Relaxed structures from a DFT study of the aqueous cleavage of the Si-O bond of Si(OH)2-O in the ring Si(OH)2O(SiH2O) (a cluster model of strained SiO2) by F⁻; 3 further explicit waters

They can include metastable forms and fragments. Learned potentials proposed many of the starting structures.

The reactants' complex (1 F, 10 H, 7 O and 2 Si atoms, charge -1, singlet), relaxed in B3LYP-D4 in a continuum of water:
20
pbc="F F F"
O 0.269 -1.369 -1.537
Si -0.907 -0.384 -1.045
O -0.496 1.163 -0.961
O -2.351 -0.626 -1.873
Si -3.127 -1.189 -0.488
O -1.685 -0.96 0.351
F 1.864 1.782 -0.505
O -0.778 0.258 2.754
O 1.802 1.059 2.008
O 2.72 -0.397 -1.606
H 1.221 -1.047 -1.586
H 0.474 1.449 -0.793
H -4.216 -0.309 -0.03
H -3.533 -2.602 -0.58
H -1.15 -0.18 1.964
H 0.12 0.551 2.475
H 2.103 1.809 2.543
H 1.854 1.374 1.066
H 3.306 -0.86 -0.989
H 2.511 0.477 -1.168

The products' complex (1 F, 10 H, 7 O and 2 Si atoms, charge -1, singlet), relaxed in B3LYP-D4 in a continuum of water:
20
pbc="F F F"
O 0.292 0.099 0.789
Si 0.136 -1.17 -0.135
O -1.396 -1.653 -0.455
O 0.881 -1.065 -1.594
Si 1.595 -0.025 -2.641
O 2.835 0.795 -1.946
F 0.865 -2.465 0.549
O 2.054 1.962 0.327
O -3.187 -1.184 1.532
O -1.597 0.817 2.451
H -3.212 -1.886 2.201
H -2.069 -1.534 0.265
H 0.559 0.915 -3.134
H 2.174 -0.81 -3.749
H 2.611 1.315 -1.122
H 1.349 1.267 0.542
H 1.566 2.786 0.181
H -2.691 -0.436 1.958
H -0.854 0.582 1.807
H -1.912 1.69 2.174

An intermediate (1 F, 10 H, 7 O and 2 Si atoms, charge -1, singlet), relaxed in B3LYP-D4 in a continuum of water:
20
pbc="F F F"
O 1.017 1.709 0.229
Si -0.411 1.25 0.932
O -0.385 -0.084 1.961
O -1.901 2.007 0.516
Si -2.297 0.976 -0.731
O -0.916 0.135 -0.477
F -0.188 2.337 2.217
O 0.632 -1.867 -1.304
O 2.15 0.334 -1.915
O 1.225 -2.264 1.413
H 1.302 1.227 -0.58
H -0.198 0.155 2.882
H -3.548 0.223 -0.483
H -2.382 1.661 -2.042
H 0.942 -2.17 -0.422
H -0.041 -1.176 -1.059
H 1.687 -0.532 -1.782
H 1.883 0.627 -2.799
H 0.801 -3.041 1.807
H 0.629 -1.509 1.637

A reactant or product on its own (4 H, 4 O and 2 Si atoms, singlet), relaxed in B3LYP-D4 in a continuum of water:
10
pbc="F F F"
O -1.271 0.825 1.403
Si -0.154 -0.084 0.666
O 0.462 -1.103 1.757
O 0.996 0.753 -0.22
Si 0.536 -0.027 -1.648
O -0.622 -0.862 -0.741
H -1.728 1.535 0.924
H 0.247 -1.018 2.699
H -0.051 0.883 -2.644
H 1.585 -0.902 -2.197

A reactant or product on its own (1 F, 5 H, 4 O and 2 Si atoms, singlet), relaxed in B3LYP-D4 in a continuum of water:
12
pbc="F F F"
O 0.287 -1.201 2.111
Si 0.071 -1.782 0.587
O -0.248 -0.567 -0.478
Si -0.03 0.95 -0.96
O 1.539 1.324 -0.824
O -0.911 2.041 -0.143
F -0.476 0.992 -2.505
H -0.476 -0.875 2.614
H -1.076 -2.708 0.519
H 1.352 -2.414 0.226
H 1.847 2.229 -0.988
H -1.88 2.009 -0.159
